Relaxed surfaces of ZrDy3Ni4B16 (I-4m2)

Miller indices refer to the conventional cell with roughly a = 7.5 Å, c = 8.4 Å. A slab's termination, or an adsorbate's site, needn't be the most stable one. Unless it was free, the lattice is the bulk crystal's, which may come from another functional.

A (111) slab (80 B, 15 Dy, 20 Ni and 5 Zr atoms), relaxed in r2SCAN:
120
Lattice="10.5348 0 0 5.2674 9.9678 0 0 0 25.5307" pbc="T T F"
B 4.513 8.314 7.805
B 6.127 8.313 7.781
B 2.723 4.596 7.937
B 5.354 9.71 7.919
B 2.106 3.121 7.972
B 8.446 3.164 8.031
B 7.807 4.611 8.024
B 10.494 9.512 8.065
Dy 10.529 4.955 8.157
Dy 7.949 0.428 8.335
Ni 4.034 3.026 8.265
Ni 6.499 3.078 8.315
B 5.221 1.204 8.448
Dy 5.29 5.761 8.476
Ni 9.364 7.975 8.457
Ni 11.703 7.958 8.451
Zr 2.525 0.406 8.556
B 12.973 6.096 8.588
B 7.393 7.654 8.579
B 13.726 7.662 8.557
B 8.123 6.094 8.653
B 9.676 2.467 8.848
B 10.562 1.016 8.926
B 11.416 2.483 8.867
B 6.108 1.835 9.851
B 4.392 1.857 9.872
B 5.276 3.402 9.935
B 13.761 6.704 10.049
B 7.309 6.727 10.085
B 8.069 8.294 10.066
B 13.007 8.269 10.07
B 10.506 3.194 10.236
Ni 9.329 6.537 10.41
Ni 11.753 6.548 10.423
Dy 5.251 8.613 10.429
Ni 9.322 1.462 10.632
Dy 2.627 4.003 10.6
Ni 1.174 1.463 10.66
Zr 7.947 4.04 10.656
B 10.508 4.781 10.796
Dy 10.537 9.292 10.752
B 3.205 1.266 10.904
B 7.301 1.257 10.875
B 7.704 9.676 10.961
B 13.358 9.654 10.972
B 5.282 4.592 11.125
B 4.386 6.096 11.092
B 6.135 6.112 11.107
B 9.667 5.484 12.144
B 11.4 5.463 12.144
B 10.574 6.997 12.158
B 8.067 1.937 12.277
B 3.213 0.336 12.388
B 7.309 0.354 12.372
B 2.44 1.893 12.361
Dy 5.266 2.27 12.52
B 5.223 6.795 12.458
Ni 9.315 0.14 12.671
Ni 1.192 0.167 12.701
Ni 6.46 5.043 12.83
Dy 7.909 7.589 12.765
Zr 13.151 7.589 12.765
Ni 4.048 5.07 12.859
Dy 10.533 2.939 13.01
B 8.48 4.874 13.142
B 5.223 8.383 13.072
B 7.707 3.317 13.17
B 12.576 4.855 13.159
B 2.799 3.272 13.253
B 10.574 8.18 13.373
B 9.667 9.693 13.387
B 11.4 9.714 13.387
B 10.549 0.618 14.406
B 6.135 9.066 14.424
B 14.921 9.081 14.439
B 8.472 3.944 14.626
B 7.704 5.501 14.569
B 13.358 5.524 14.559
B 5.241 0.428 14.735
B 12.569 3.952 14.655
Dy 10.537 5.885 14.779
Zr 2.679 1.17 14.875
Dy 7.894 1.207 14.931
Ni 4.054 3.748 14.899
Ni 6.441 3.746 14.87
Dy 5.251 6.564 15.102
Ni 9.329 8.64 15.12
Ni 11.753 8.63 15.108
B 5.239 2.015 15.294
B 7.309 8.451 15.446
B 8.069 6.883 15.465
B 13.007 6.908 15.461
B 13.761 8.473 15.481
B 10.544 1.807 15.595
B 9.66 3.353 15.659
B 11.376 3.375 15.68
B 5.295 4.194 16.605
B 4.408 2.743 16.683
B 6.148 2.726 16.663
B 8.123 9.083 16.877
B 12.973 9.082 16.942
Zr 7.793 4.804 16.974
B 7.393 7.524 16.952
B 13.726 7.515 16.974
B 10.489 4.006 17.083
Ni 9.364 7.202 17.074
Ni 11.703 7.219 17.079
Dy 5.29 9.416 17.055
Ni 1.232 2.131 17.216
Dy 2.682 4.781 17.196
Ni 9.301 2.184 17.266
Dy 5.262 0.255 17.374
B 2.54 0.599 17.507
B 3.179 2.046 17.499
B 10.494 5.665 17.465
B 7.99 0.614 17.594
B 7.373 2.089 17.559
B 5.354 5.467 17.612
B 4.513 6.864 17.726
B 6.127 6.865 17.749

A (211) slab (64 B, 12 Dy, 16 Ni and 4 Zr atoms), relaxed in r2SCAN with the first 36 atoms held:
96
Lattice="6.7564 0 0 1.1931 11.2107 0 0 0 27.4365" pbc="T T F"
B 1.388 0.038 11.476
B 1.601 1.763 11.502
B 6.071 3.903 11.694
B 3.316 6.413 11.699
B 1.067 8.594 11.87
B 1.262 10.33 11.965
B 0.786 4.712 12.147
B 0.685 2.965 12.193
Ni 3.158 0.791 12.406
Dy 3.378 3.712 12.466
Dy 3.724 9.043 12.613
B 6.394 8.513 12.856
B 5.97 2.89 13.117
B 4.233 6.315 13.082
Ni 6.248 10.681 13.109
B 4.945 1.586 13.385
Ni 5.821 5.057 13.365
B 1.049 9.388 13.411
B 5.662 7.179 13.567
Dy 1.575 6.681 13.87
Zr 0.728 0.8 14.016
Ni 0.935 3.707 14.084
B 3.44 1.568 14.278
B 4.461 11.048 14.315
B 4.037 5.425 14.576
B 4.251 7.15 14.602
B 4.773 0.589 14.799
B 1.965 9.29 14.794
B 2.524 2.77 14.97
B 2.719 4.506 15.065
B 3.436 10.099 15.247
B 3.335 8.352 15.293
Ni 5.808 6.178 15.506
Dy 6.028 9.099 15.566
Dy 5.181 3.219 15.712
B 1.094 2.689 15.956
Dy 4.382 7.169 7.886
Ni 3.512 4.243 8.019
Zr 3.612 1.194 8.228
B 6.011 1.961 8.185
B 5.897 0.367 8.278
B 6.654 5.977 8.48
B 6.904 7.542 8.53
B 0.578 1.114 8.639
B 4.562 9.766 8.576
B 5.104 3.25 8.666
B 5.41 4.959 8.795
B 6.052 10.503 8.946
B 6.012 8.818 9.042
Ni 1.703 6.542 9.264
Dy 1.903 9.581 9.361
Dy 1.018 3.658 9.481
B 3.749 3.135 9.782
B 1.621 0.947 9.932
Ni 3.629 5.317 10.043
B 4.511 8.718 9.995
B 5.181 4.013 10.269
B 3.472 7.41 10.261
Ni 4.344 10.822 10.329
B 3.019 1.799 10.501
Dy 5.7 1.303 10.885
Zr 6.003 6.596 11.02
Ni 6.227 9.513 10.975
B 1.811 5.654 11.215
B 1.98 7.389 11.155
B 5.655 0.522 16.215
Ni 0.953 4.877 16.192
B 1.867 8.282 16.247
Ni 1.693 10.458 16.45
B 2.482 3.572 16.494
B 0.839 6.96 16.506
B 0.315 1.402 16.686
Dy 3.034 0.808 17.014
Zr 3.456 6.174 17.045
Ni 3.609 9.083 17.228
B 5.896 5.222 17.377
B 6.08 6.929 17.39
B 6.737 10.805 17.673
B 5.715 1.335 17.809
B 3.375 3.45 17.872
B 7.37 5.913 17.946
B 5.171 8.108 18.116
B 4.872 4.225 18.188
B 5.475 9.873 18.237
B 4.724 2.581 18.517
Ni 0.59 0.411 18.554
Dy 0.668 3.32 18.611
Dy 1.124 8.513 18.762
B 3.121 2.445 19.239
B 1.674 5.798 19.196
B 3.836 7.893 19.266
Ni 3.679 10.466 19.309
B 2.131 1.157 19.464
Ni 3.211 4.594 19.461
B 4.921 9.034 19.503
B 2.926 6.638 19.583

A (112) slab (64 B, 12 Dy, 16 Ni and 4 Zr atoms), relaxed in r2SCAN with the first 36 atoms held:
96
Lattice="6.7564 0 0 0 10.5348 0 0 0 28.0146" pbc="T T F"
B 6.23 2.042 11.523
B 1.819 0.033 11.725
Ni 6.512 4.059 11.717
Ni 6.499 6.476 11.733
B 4.725 2.822 11.959
B 4.777 7.713 12.001
B 0.408 9.668 12.236
Dy 4.489 0 12.306
B 0.39 0.867 12.259
Dy 3.988 5.267 12.93
B 1.312 4.401 13
B 1.331 6.134 12.977
B 3.7 2.446 13.235
B 3.752 8.089 13.277
Ni 1.978 1.208 13.503
B 6.658 5.301 13.511
Ni 1.965 9.327 13.519
B 2.229 3.225 13.736
B 2.247 7.309 13.713
B 0.195 10.501 13.747
Dy 6.292 2.634 14.267
Zr 6.292 7.901 14.267
B 3.598 3.225 14.799
B 3.58 7.309 14.822
B 5.632 10.501 14.788
Ni 3.849 1.208 15.032
B 5.926 5.301 15.023
Ni 3.862 9.327 15.016
B 2.127 2.446 15.3
B 2.075 8.089 15.258
B 4.515 4.401 15.535
Dy 1.839 5.267 15.605
B 4.496 6.134 15.558
Dy 1.338 0 16.228
B 5.437 0.867 16.276
B 5.419 9.668 16.299
Dy 4.721 2.605 7.87
Zr 4.605 7.937 8.104
B 4.016 10.465 8.149
B 2.137 3.187 8.329
B 2.118 7.396 8.284
B 4.587 5.327 8.464
Ni 2.302 1.232 8.557
Ni 2.282 9.332 8.551
B 0.735 2.531 8.741
B 0.68 8.019 8.668
B 3.121 4.427 8.779
B 3.098 6.146 8.805
Dy 0.463 5.283 9.001
Dy 6.643 0.005 9.637
B 3.999 0.857 9.645
B 3.973 9.684 9.698
B 6.383 2.82 9.948
B 6.339 7.728 9.901
B 2.537 0.047 10.217
Ni 4.584 4.056 10.23
Ni 4.573 6.452 10.28
B 4.891 2.04 10.414
B 2.852 5.23 10.373
B 4.877 8.488 10.449
Dy 2.177 7.901 11.029
Zr 2.165 2.661 11.078
B 1.527 5.23 11.454
B 6.259 8.492 11.49
B 1.054 7.735 16.528
B 1.107 2.805 16.568
B 4.006 0.027 16.818
Ni 6.093 4.059 16.816
Ni 6.096 6.482 16.796
B 6.359 2.035 17.023
B 6.34 8.503 17.041
B 4.279 5.234 17.073
Zr 3.654 2.641 17.432
Dy 3.634 7.901 17.495
B 0.969 2.016 18.096
B 0.975 8.51 18.078
B 2.963 5.231 18.192
B 3.291 0.03 18.326
Ni 1.239 3.997 18.306
Ni 1.206 6.512 18.292
B 6.28 2.812 18.598
B 6.296 7.731 18.631
Dy 5.939 0.011 18.921
B 1.846 0.896 18.89
B 1.864 9.633 18.884
Dy 5.415 5.263 19.484
B 5.168 2.559 19.741
B 1.435 5.278 19.702
B 2.778 4.355 19.788
B 2.793 6.189 19.758
B 5.198 7.98 19.798
Ni 3.613 1.333 19.911
Ni 3.634 9.227 19.964
B 2.3 -0.001 20.218
B 3.85 3.256 20.187
B 3.862 7.289 20.218
